Relaxed surfaces of WNi6Ti (P4/mmm)

Miller indices refer to the conventional cell with roughly a = 3.6 Å, c = 7.2 Å. A slab's termination, or an adsorbate's site, needn't be the most stable one. Unless it was free, the lattice is the bulk crystal's, which may come from another functional.

A (112) slab (24 Ni, 4 Ti and 4 W atoms), relaxed in RPBE:
32
Lattice="5.1735 0 0 0 8.9713 0 0 0 21.0921" pbc="T T F"
Ni 0 1.519 7.406
Ti 2.587 1.489 7.394
Ni 1.271 3.784 7.4
Ni 3.903 3.784 7.4
Ni 2.587 6.013 7.401
Ni 1.295 8.198 7.387
Ni 3.878 8.198 7.387
W 0 6.021 7.491
Ti 0 0.002 9.306
W 2.587 4.501 9.342
Ni 2.587 0.02 9.498
Ni 1.295 2.286 9.516
Ni 3.879 2.286 9.516
Ni 0 4.494 9.543
Ni 1.303 6.719 9.537
Ni 3.871 6.719 9.537
Ni 2.587 3.006 11.549
Ni 1.284 0.782 11.555
Ni 3.89 0.782 11.555
Ni 1.292 5.214 11.576
Ni 3.881 5.214 11.576
Ni 0 7.481 11.594
W 0 3 11.751
Ti 2.587 7.499 11.786
W 2.587 1.479 13.601
Ni 0 1.488 13.691
Ni 1.316 3.717 13.692
Ni 3.858 3.717 13.692
Ti 0 6.012 13.698
Ni 2.587 5.982 13.686
Ni 1.292 8.274 13.705
Ni 3.882 8.274 13.705

A (112) slab with H added as an adsorbate (1 H, 24 Ni, 4 Ti and 4 W atoms), relaxed in RPBE with the first 16 atoms held:
33
Lattice="5.1735 0 0 0 8.9713 0 0 0 21.0921" pbc="T T F"
Ti 2.587 1.489 6.144
Ni 1.271 3.784 6.15
Ni 3.903 3.784 6.15
Ni 1.295 8.198 6.137
Ni 3.878 8.198 6.137
Ni 0 1.519 6.156
W 0 6.021 6.241
Ni 2.587 6.013 6.151
Ti 0 0.002 8.056
W 2.587 4.501 8.092
Ni 2.587 0.02 8.248
Ni 1.295 2.287 8.266
Ni 3.879 2.287 8.266
Ni 0 4.494 8.293
Ni 1.303 6.719 8.287
Ni 3.871 6.719 8.287
Ni 1.287 0.786 10.302
Ni 3.887 0.786 10.302
Ni 2.587 3 10.298
Ni 1.296 5.211 10.338
Ni 3.877 5.211 10.338
Ni 0 7.481 10.345
W 0 3.01 10.488
Ti 2.587 7.511 10.525
Ni 0 1.461 12.411
W 2.587 1.462 12.389
Ti 0 6.002 12.43
Ni 2.587 6.001 12.418
Ni 1.317 3.722 12.458
Ni 3.856 3.722 12.458
Ni 1.294 8.268 12.454
Ni 3.88 8.268 12.454
H 2.587 3.042 13.531

A (112) slab with H added as an adsorbate (1 H, 24 Ni, 4 Ti and 4 W atoms), relaxed in RPBE with the first 16 atoms held:
33
Lattice="5.1735 0 0 0 8.9713 0 0 0 21.0921" pbc="T T F"
Ti 2.587 1.489 6.144
Ni 1.271 3.784 6.15
Ni 3.903 3.784 6.15
Ni 1.295 8.198 6.137
Ni 3.878 8.198 6.137
Ni 0 1.519 6.156
W 0 6.021 6.241
Ni 2.587 6.013 6.151
Ti 0 0.002 8.056
W 2.587 4.501 8.092
Ni 2.587 0.02 8.248
Ni 1.295 2.287 8.266
Ni 3.879 2.287 8.266
Ni 0 4.494 8.293
Ni 1.303 6.719 8.287
Ni 3.871 6.719 8.287
Ni 1.285 0.776 10.298
Ni 3.888 0.78 10.305
Ni 2.585 3.017 10.309
Ni 1.29 5.216 10.318
Ni 3.885 5.218 10.343
Ni 0.007 7.474 10.339
W 0.006 2.99 10.493
Ti 2.6 7.492 10.527
W 2.578 1.457 12.341
Ni 0 1.484 12.445
Ni 3.863 3.695 12.426
Ni 1.288 8.274 12.438
Ni 3.887 8.257 12.45
Ni 1.332 3.724 12.473
Ni 2.604 5.94 12.467
Ti 0.025 6.003 12.487
H 1.572 5.069 13.533

A (112) slab with H added as an adsorbate (1 H, 24 Ni, 4 Ti and 4 W atoms), relaxed in RPBE with the first 16 atoms held:
33
Lattice="5.1735 0 0 0 8.9713 0 0 0 21.0921" pbc="T T F"
Ti 2.587 1.489 6.144
Ni 1.271 3.784 6.15
Ni 3.903 3.784 6.15
Ni 1.295 8.198 6.137
Ni 3.878 8.198 6.137
Ni 0 1.519 6.156
W 0 6.021 6.241
Ni 2.587 6.013 6.151
Ti 0 0.002 8.056
W 2.587 4.501 8.092
Ni 2.587 0.02 8.248
Ni 1.295 2.287 8.266
Ni 3.879 2.287 8.266
Ni 0 4.494 8.293
Ni 1.303 6.719 8.287
Ni 3.871 6.719 8.287
Ni 1.284 0.782 10.306
Ni 3.89 0.782 10.306
Ni 2.587 3.011 10.302
Ni 1.289 5.217 10.33
Ni 3.885 5.217 10.33
Ni 0 7.476 10.34
W 0 3.003 10.509
Ti 2.587 7.496 10.523
W 2.587 1.445 12.339
Ni 1.288 8.26 12.45
Ni 3.885 8.26 12.45
Ni 0 1.486 12.454
Ni 1.336 3.716 12.47
Ni 3.838 3.716 12.47
Ti 0 6.011 12.451
Ni 2.587 5.955 12.462
H 2.587 4.502 13.457
